Relaxed structures: Fm-3m HfN(100) on Fm-3m CaSe(100)

9 cells of HfN(100) on 5 of CaSe(100), with [01-1] along [01-3]; the film is strained by −2.2% and −2.2% in the plane and +0.9% along its normal. The learned potential PET-MAD placed the film on the substrate, for up to three pairs of terminations. DFT then relaxed up to 6 Å on each side of the interface, with the rest of the substrate held and the rest of the film rigid, and the same atoms of each slab alone.

The interface (35 Ca, 54 Hf, 54 N and 35 Se atoms), relaxed in r2SCAN+rVV10:
178
Lattice="4.1864 8.3727 0 -8.3727 4.1864 0 0 0 46.08" pbc="T T F"
Se -2.093 2.092 6.827
Se -6.279 6.279 6.827
Se -2.093 6.279 6.827
Se 2.094 6.279 6.827
Se -2.093 10.465 6.827
Ca -8.372 4.185 6.939
Ca -4.186 4.185 6.939
Ca 0.001 4.185 6.939
Ca -4.186 8.372 6.939
Ca 0.001 8.372 6.939
Ca -2.093 2.093 9.792
Se -4.188 4.186 9.834
Se -0.002 4.186 9.834
Ca -6.279 6.279 9.792
Ca -2.093 6.279 9.792
Ca 2.094 6.279 9.792
Se -4.188 8.372 9.834
Se -0.002 8.372 9.834
Se 4.185 8.372 9.834
Ca -2.093 10.466 9.792
Ca 0 0 12.771
Se -2.093 2.093 12.771
Ca -4.186 4.186 12.771
Ca 0 4.186 12.771
Se -6.279 6.279 12.771
Se -2.093 6.28 12.771
Se 2.093 6.279 12.771
Ca -4.186 8.373 12.771
Ca 0 8.373 12.771
Se -2.093 10.466 12.771
Se 0 0 15.732
Ca -2.093 2.093 15.732
Se -4.186 4.186 15.732
Se 0 4.186 15.732
Ca -6.279 6.279 15.732
Ca -2.093 6.28 15.732
Ca 2.093 6.279 15.732
Se -4.186 8.373 15.732
Se 0 8.373 15.732
Ca -2.093 10.466 15.732
Ca 0 0 18.692
Se -2.093 2.093 18.692
Ca -4.186 4.186 18.692
Ca 0 4.186 18.692
Se -6.279 6.279 18.692
Se -2.093 6.28 18.692
Se 2.093 6.279 18.692
Ca -4.186 8.373 18.692
Ca 0 8.373 18.692
Se -2.093 10.466 18.692
Se 0.004 8.373 21.612
Se -0.004 0.003 21.666
Ca -2.088 2.11 21.671
Se -4.188 4.18 21.667
Se 0.005 4.194 21.672
Ca -6.278 6.283 21.654
Ca -2.093 6.265 21.674
Ca 2.111 6.275 21.673
Se -4.176 8.369 21.673
Ca -2.106 10.466 21.672
Ca 0 8.372 24.435
Ca -0.047 4.103 24.61
Ca -4.128 4.264 24.59
Se -6.279 6.279 24.591
Ca -4.264 8.429 24.612
Ca -4.103 12.51 24.587
Se -2.155 2.111 24.712
Se -2.027 6.262 24.713
Se 2.119 6.346 24.711
Se -2.102 10.404 24.714
N -0.614 3.505 27.564
N -3.462 4.851 27.582
N -4.805 9.033 27.563
N -3.459 11.881 27.584
Hf -2.711 2.76 27.703
Hf -1.368 5.599 27.714
N 0.73 6.27 27.745
Hf 2.821 6.943 27.711
N -2.039 7.69 27.743
N 2.151 9.04 27.74
Hf -2.713 9.786 27.705
N -0.621 10.459 27.739
Hf 0.06 1.41 27.819
Hf -5.55 4.181 27.821
Hf 1.473 4.175 27.817
N -6.223 6.271 27.813
Hf -4.131 6.945 27.819
Hf 0.056 8.364 27.855
N 0.061 1.392 29.918
N -2.741 2.763 29.896
N -5.532 4.184 29.919
N 1.455 4.173 29.918
N -1.336 5.595 29.9
N -4.137 6.963 29.919
N 2.825 6.975 29.898
N 0.055 8.364 29.925
N -2.716 9.757 29.897
Hf -0.659 3.5 30.015
Hf -3.418 4.855 30.016
Hf 0.748 6.262 30.035
Hf -2.047 7.673 30.034
Hf -4.809 9.078 30.014
Hf 2.157 9.059 30.034
Hf -0.638 10.466 30.033
Hf -3.455 11.837 30.017
Hf -6.224 6.273 30.059
Hf 0.049 1.386 32.184
Hf -2.731 2.792 32.178
Hf -5.525 4.173 32.185
Hf 1.449 4.184 32.183
Hf -1.346 5.565 32.179
Hf -4.126 6.971 32.184
Hf 2.855 6.964 32.179
Hf 0.055 8.365 32.199
Hf -2.745 9.765 32.179
N -0.64 3.475 32.299
N -3.436 4.883 32.3
N -6.225 6.271 32.316
N 0.753 6.275 32.306
N -2.035 7.665 32.306
N -4.835 9.06 32.299
N 2.145 9.063 32.306
N -0.644 10.455 32.306
N -3.428 11.857 32.3
N 0.055 1.388 34.503
N -2.736 2.784 34.503
Hf -0.643 3.481 34.503
N -5.527 4.179 34.503
N 1.451 4.179 34.503
Hf -3.434 4.877 34.503
N -1.34 5.574 34.503
Hf -6.224 6.272 34.503
Hf 0.753 6.272 34.503
N -4.131 6.97 34.503
N 2.846 6.97 34.503
Hf -2.038 7.668 34.503
N 0.055 8.365 34.503
Hf -4.829 9.063 34.503
Hf 2.148 9.063 34.503
N -2.736 9.761 34.503
Hf -0.643 10.459 34.503
Hf -3.433 11.854 34.503
Hf 0.055 1.387 36.772
Hf -2.736 2.783 36.772
N -0.642 3.48 36.781
Hf -5.527 4.178 36.772
Hf 1.45 4.178 36.772
N -3.433 4.875 36.781
Hf -1.341 5.573 36.772
N -6.223 6.271 36.781
N 0.754 6.271 36.781
Hf -4.132 6.969 36.772
Hf 2.846 6.969 36.772
N -2.037 7.666 36.781
Hf 0.055 8.364 36.772
N -4.828 9.062 36.781
N 2.149 9.062 36.781
Hf -2.736 9.76 36.772
N -0.642 10.457 36.781
N -3.433 11.853 36.781
Hf -0.641 3.481 38.946
Hf -3.432 4.877 38.946
Hf -6.223 6.272 38.946
Hf 0.755 6.272 38.946
Hf -2.036 7.668 38.946
Hf -4.827 9.063 38.946
Hf 2.15 9.063 38.946
Hf -0.641 10.458 38.946
Hf -3.432 11.854 38.946
N 0.057 1.387 39.171
N -2.734 2.783 39.171
N -5.525 4.178 39.171
N 1.453 4.178 39.171
N -1.338 5.574 39.171
N -4.129 6.969 39.171
N 2.848 6.969 39.171
N 0.057 8.364 39.171
N -2.734 9.76 39.171

The strained slab of Fm-3m HfN(100) alone (54 Hf and 54 N atoms), relaxed in r2SCAN+rVV10:
108
Lattice="4.1864 8.3727 0 -8.3727 4.1864 0 0 0 25.6" pbc="T T F"
N -0.645 3.483 7.05
N -3.436 4.878 7.05
N -2.041 7.669 7.05
N 2.146 9.065 7.05
N -3.436 11.855 7.05
N -6.227 6.274 7.05
N 0.75 6.274 7.05
N -4.832 9.065 7.05
N -0.645 10.46 7.05
Hf 0.053 1.39 7.257
Hf -2.738 2.785 7.257
Hf -5.529 4.181 7.257
Hf 1.448 4.181 7.257
Hf -1.343 5.576 7.257
Hf -4.134 6.971 7.257
Hf 2.843 6.972 7.257
Hf 0.052 8.367 7.257
Hf -2.739 9.762 7.257
N 0.053 1.39 9.362
N -2.738 2.785 9.362
N -5.529 4.181 9.362
N 1.448 4.181 9.362
N -1.343 5.576 9.362
N -4.134 6.972 9.362
N 2.843 6.972 9.362
N 0.053 8.367 9.362
N -2.738 9.763 9.362
Hf -0.645 3.483 9.461
Hf -3.436 4.879 9.461
Hf -6.227 6.274 9.461
Hf 0.75 6.274 9.461
Hf -2.041 7.669 9.461
Hf -4.831 9.065 9.461
Hf 2.146 9.065 9.461
Hf -0.645 10.46 9.461
Hf -3.436 11.856 9.461
Hf 0.053 1.39 11.598
Hf -2.738 2.786 11.598
Hf -5.529 4.181 11.598
Hf 1.448 4.181 11.598
Hf -1.343 5.577 11.598
Hf -4.133 6.972 11.598
Hf 2.844 6.972 11.598
Hf 0.053 8.367 11.598
Hf -2.738 9.763 11.598
N -0.645 3.483 11.737
N -3.436 4.879 11.737
N -6.226 6.274 11.737
N 0.751 6.274 11.737
N -2.04 7.67 11.737
N -4.831 9.065 11.737
N 2.146 9.066 11.737
N -0.645 10.461 11.737
N -3.436 11.856 11.737
N 0.053 1.39 13.933
N -2.738 2.786 13.933
Hf -0.645 3.484 13.933
N -5.529 4.181 13.933
N 1.449 4.181 13.933
Hf -3.436 4.879 13.933
N -1.342 5.577 13.933
Hf -6.226 6.274 13.933
Hf 0.751 6.274 13.933
N -4.133 6.972 13.933
N 2.844 6.972 13.933
Hf -2.04 7.67 13.933
N 0.053 8.368 13.933
Hf -4.831 9.065 13.933
Hf 2.146 9.065 13.933
N -2.738 9.763 13.933
Hf -0.645 10.461 13.933
Hf -3.436 11.856 13.933
Hf 0.053 1.389 16.202
Hf -2.738 2.785 16.202
N -0.644 3.482 16.211
Hf -5.529 4.18 16.202
Hf 1.448 4.18 16.202
N -3.435 4.878 16.211
Hf -1.343 5.576 16.202
N -6.226 6.273 16.211
N 0.752 6.273 16.211
Hf -4.134 6.971 16.202
Hf 2.844 6.971 16.202
N -2.039 7.669 16.211
Hf 0.053 8.367 16.202
N -4.83 9.064 16.211
N 2.147 9.064 16.211
Hf -2.738 9.762 16.202
N -0.644 10.46 16.211
N -3.435 11.855 16.211
Hf -0.643 3.483 18.375
Hf -3.434 4.879 18.375
Hf -6.224 6.274 18.375
Hf 0.753 6.274 18.375
Hf -2.038 7.67 18.375
Hf -4.829 9.065 18.375
Hf 2.148 9.065 18.375
Hf -0.643 10.461 18.375
Hf -3.434 11.856 18.375
N 0.055 1.389 18.601
N -2.736 2.785 18.601
N -5.527 4.18 18.601
N 1.451 4.18 18.601
N -1.34 5.576 18.601
N -4.131 6.971 18.601
N 2.846 6.971 18.601
N 0.055 8.367 18.601
N -2.736 9.762 18.601
